Relaxed point defects in HoRuGa3 (Pm-3m)

Each is one defect in a periodic cell, named by the atoms that it adds and removes. Nearby atoms may have rearranged, and its site needn't be the most stable one. Unless it was free, the lattice is the bulk crystal's, which may come from another functional.

One interstitial H atom (Ga9HHo3Ru3), relaxed in r2SCAN with the lattice free:
16
Lattice="-6.3463 0 0.004 -0.004 0 6.3463 6.3423 6.4683 6.3422" pbc="T T T"
Ga -1.349 1.24 1.27
Ga -1.359 1.327 4.924
Ga -5.029 1.316 4.95
Ho -3.199 3.197 6.27
Ru -0.016 3.197 6.28
H -1.211 3.197 7.474
Ga -5.007 1.327 7.626
Ga 1.339 5.067 7.622
Ga 4.993 5.154 7.613
Ru -0.015 6.431 9.446
Ga -3.211 3.197 9.474
Ho -0.006 3.197 9.463
Ho 3.139 6.431 9.466
Ga -1.363 5.067 11.271
Ga 1.313 5.079 11.293
Ru 3.159 6.431 12.62
